Relaxed structures: P3m1 CuScS2(11-20) on R-3m NaLuS2(0001)

2 cells of CuScS2(11-20) on 6 of NaLuS2(0001), with [1-100] along [1-100]; the film is strained by +3.8% and −3.1% in the plane and −0.1% along its normal. The learned potential PET-MAD placed the film on the substrate, for up to three pairs of terminations. DFT then relaxed up to 6 Å on each side of the interface, with the rest of the substrate held and the rest of the film rigid, and the same atoms of each slab alone.

The interface (24 Cu, 18 Lu, 18 Na, 84 S and 24 Sc atoms), relaxed in r2SCAN+rVV10:
168
Lattice="-5.7972 -3.347 0 5.7972 -10.0411 0 0 0 56" pbc="T T F"
Na 1.907 -10.055 7.318
Na -0.026 -6.708 7.318
Na -1.958 -3.361 7.318
S -0.007 -11.159 8.729
S -1.94 -7.812 8.729
S 1.935 -7.807 8.687
S -3.872 -4.465 8.729
S 0.003 -4.46 8.687
S -1.93 -1.113 8.687
Lu 1.908 -12.283 10.214
Lu -0.024 -8.936 10.214
Lu 3.878 -8.919 10.186
Lu -1.957 -5.589 10.214
Lu 1.946 -5.572 10.186
Lu 0.013 -2.224 10.186
S 1.944 -10.032 11.682
S 0.012 -6.685 11.682
S 3.851 -6.701 11.689
S 1.918 -3.354 11.689
S -1.921 -3.338 11.682
S -0.014 -0.007 11.689
Na 0 -11.157 13.464
Na -1.932 -7.81 13.464
Na 1.932 -7.81 13.464
Na -3.865 -4.463 13.464
Na 0 -4.463 13.464
Na -1.932 -1.116 13.464
S 0 -8.925 15.255
S 3.865 -8.925 15.255
S -1.932 -5.578 15.255
S 1.932 -5.578 15.255
S -3.865 -2.231 15.255
S 0 -2.231 15.255
Lu 1.932 -10.041 16.733
Lu 0 -6.694 16.733
Lu 3.865 -6.694 16.733
Lu -1.932 -3.347 16.733
Lu 1.932 -3.347 16.733
Lu 0 0 16.733
S 0 -11.157 18.211
S -1.932 -7.81 18.211
S 1.932 -7.81 18.211
S -3.865 -4.463 18.211
S 0 -4.463 18.211
S -1.932 -1.116 18.211
Na 0 -8.925 20.003
Na 3.865 -8.925 20.003
Na -1.932 -5.578 20.003
Na 1.932 -5.578 20.003
Na -3.865 -2.231 20.003
Na 0 -2.231 20.003
S -5.768 -3.373 21.728
S 1.95 -9.998 21.753
S 3.826 -6.64 21.789
S 0.014 -6.642 21.922
S -1.835 -3.376 21.861
S 1.918 -3.393 21.893
Lu -0.034 -11.143 23.183
Lu 3.901 -11.106 23.22
Lu -3.854 -4.472 23.246
Lu 1.966 -7.82 23.319
Lu -1.914 -7.822 23.36
Lu 0.039 -4.449 23.456
S 1.91 -12.246 24.488
S 0.018 -8.984 24.718
S 3.921 -8.923 24.707
S -1.961 -5.572 24.768
S 2.037 -5.638 25.02
S 0.016 -2.089 25
Na 2.015 -10.229 26.085
Na -2.291 -3.326 26.105
Na -0.03 -6.76 26.248
S 1.38 -12.507 27.885
Sc 0.209 -1.371 27.91
Sc 2.975 -6.292 27.977
S 1.757 -8.55 28.055
S -1.721 -7.487 28.065
S -0.863 -3.667 28.17
Cu -2.088 -5.429 28.642
Cu 0.812 -10.522 28.7
S 4.354 -10.683 29.657
Sc -2.756 -2.842 29.731
S -1.12 -10.362 29.798
Cu 3.186 -8.773 29.82
Sc 0.035 -7.897 29.799
S 1.392 -5.703 29.794
S -3.961 -5.269 29.824
Cu 0.454 -3.692 30.017
S 1.404 -12.33 31.661
Cu 0.309 -10.379 31.675
S 1.822 -8.64 31.705
S -1.546 -7.327 31.719
Sc 3.015 -6.218 31.695
Cu -2.554 -5.33 31.716
S -1.073 -3.578 31.723
Sc 0.12 -1.142 31.671
S 4.296 -10.645 33.533
S -1.075 -10.293 33.535
Cu 3.203 -8.697 33.534
Sc 0.121 -7.848 33.535
S 1.398 -5.625 33.533
S -3.973 -5.272 33.535
Cu 0.305 -3.677 33.534
Sc -2.778 -2.827 33.535
S 1.398 -12.319 35.395
Cu 0.305 -10.371 35.396
S 1.824 -8.619 35.397
S -1.501 -7.298 35.395
Sc 3.019 -6.174 35.396
Cu -2.594 -5.35 35.396
S -1.075 -3.599 35.397
Sc 0.121 -1.153 35.396
S 4.296 -10.645 37.256
S -1.075 -10.293 37.258
Cu 3.203 -8.697 37.257
Sc 0.121 -7.848 37.257
S 1.398 -5.625 37.256
S -3.973 -5.272 37.258
Cu 0.305 -3.677 37.257
Sc -2.778 -2.827 37.257
S 1.398 -12.319 39.117
Cu 0.305 -10.371 39.118
S 1.824 -8.619 39.119
S -1.501 -7.298 39.117
Sc 3.019 -6.174 39.118
Cu -2.594 -5.35 39.118
S -1.075 -3.599 39.119
Sc 0.121 -1.153 39.118
S 4.296 -10.645 40.979
S -1.075 -10.293 40.981
Cu 3.203 -8.697 40.98
Sc 0.121 -7.848 40.98
S 1.398 -5.625 40.979
S -3.973 -5.272 40.981
Cu 0.305 -3.677 40.98
Sc -2.778 -2.827 40.98
S 1.398 -12.319 42.84
Cu 0.305 -10.371 42.841
S 1.824 -8.619 42.842
S -1.501 -7.298 42.84
Sc 3.019 -6.174 42.841
Cu -2.594 -5.35 42.841
S -1.075 -3.599 42.842
Sc 0.121 -1.153 42.841
Sc 0.123 -7.861 44.636
Sc -2.776 -2.841 44.636
S 4.296 -10.68 44.717
S -1.087 -10.268 44.68
Cu 3.244 -8.709 44.679
S 1.398 -5.659 44.717
S -3.985 -5.247 44.68
Cu 0.346 -3.688 44.679
S 1.314 -12.331 46.469
S -1.585 -7.31 46.469
Cu 0.243 -10.374 46.576
S 1.872 -8.653 46.571
Cu -2.655 -5.354 46.576
S -1.027 -3.632 46.571
Sc 2.933 -6.183 46.749
Sc 0.034 -1.162 46.749
Cu 3.751 -8.756 47.923
Cu 0.852 -3.735 47.923
Sc 0.076 -7.905 48.105
Sc -2.822 -2.884 48.105
S -1.037 -10.148 48.455
S -3.936 -5.128 48.455
S 4.14 -10.826 48.582
S 1.242 -5.806 48.582

The strained slab of P3m1 CuScS2(11-20) alone (24 Cu, 48 S and 24 Sc atoms), relaxed in r2SCAN+rVV10:
96
Lattice="-5.7972 -3.347 0 5.7972 -10.0411 0 0 0 34.56" pbc="T T F"
S 1.284 -12.471 6.903
S -1.615 -7.451 6.903
S 1.898 -8.454 7.016
S -1 -3.434 7.017
Sc 3.017 -6.216 7.364
Sc 0.119 -1.195 7.364
Cu 0.891 -10.388 7.536
Cu -2.007 -5.367 7.535
Sc 0.076 -7.834 8.738
Sc -2.822 -2.813 8.738
S -0.987 -10.305 8.899
Cu 3.193 -8.672 8.882
S -3.885 -5.284 8.899
Cu 0.298 -3.65 8.882
S 4.263 -10.627 9.003
S 1.363 -5.607 9.003
S 1.431 -12.325 10.756
Cu 0.377 -10.347 10.797
S 1.859 -8.582 10.784
S -1.468 -7.304 10.756
Sc 3.073 -6.179 10.838
Cu -2.521 -5.326 10.796
S -1.039 -3.561 10.784
Sc 0.174 -1.158 10.838
S 4.338 -10.625 12.628
S -1.033 -10.273 12.63
Cu 3.245 -8.677 12.629
Sc 0.163 -7.827 12.629
S 1.44 -5.605 12.628
S -3.931 -5.252 12.63
Cu 0.347 -3.657 12.629
Sc -2.736 -2.807 12.629
S 1.44 -12.299 14.489
Cu 0.347 -10.351 14.49
S 1.866 -8.599 14.491
S -1.459 -7.278 14.489
Sc 3.061 -6.154 14.491
Cu -2.552 -5.33 14.49
S -1.033 -3.579 14.491
Sc 0.163 -1.133 14.491
S 4.338 -10.625 16.351
S -1.033 -10.273 16.352
Cu 3.245 -8.677 16.352
Sc 0.163 -7.827 16.352
S 1.44 -5.605 16.351
S -3.931 -5.252 16.352
Cu 0.347 -3.657 16.352
Sc -2.736 -2.807 16.352
S 1.44 -12.299 18.212
Cu 0.347 -10.351 18.213
S 1.866 -8.599 18.214
S -1.459 -7.278 18.212
Sc 3.061 -6.154 18.213
Cu -2.552 -5.33 18.213
S -1.033 -3.579 18.214
Sc 0.163 -1.133 18.213
S 4.338 -10.625 20.073
S -1.033 -10.273 20.075
Cu 3.245 -8.677 20.074
Sc 0.163 -7.827 20.075
S 1.44 -5.605 20.073
S -3.931 -5.252 20.075
Cu 0.347 -3.657 20.074
Sc -2.736 -2.807 20.075
S 1.44 -12.299 21.934
Cu 0.347 -10.351 21.936
S 1.866 -8.599 21.936
S -1.459 -7.278 21.934
Sc 3.061 -6.154 21.936
Cu -2.552 -5.33 21.936
S -1.033 -3.579 21.936
Sc 0.163 -1.133 21.936
Sc 0.165 -7.841 23.73
Sc -2.734 -2.821 23.73
S 4.338 -10.659 23.812
S -1.044 -10.248 23.774
Cu 3.286 -8.689 23.773
S 1.44 -5.639 23.812
S -3.943 -5.227 23.774
Cu 0.388 -3.668 23.773
S 1.356 -12.311 25.563
S -1.543 -7.29 25.563
Cu 0.286 -10.354 25.671
S 1.914 -8.633 25.665
Cu -2.613 -5.333 25.671
S -0.985 -3.612 25.665
Sc 2.975 -6.163 25.843
Sc 0.076 -1.142 25.843
Cu 3.793 -8.736 27.018
Cu 0.894 -3.715 27.018
Sc 0.118 -7.885 27.2
Sc -2.78 -2.864 27.2
S -0.995 -10.128 27.549
S -3.893 -5.108 27.549
S 4.182 -10.806 27.676
S 1.284 -5.786 27.676
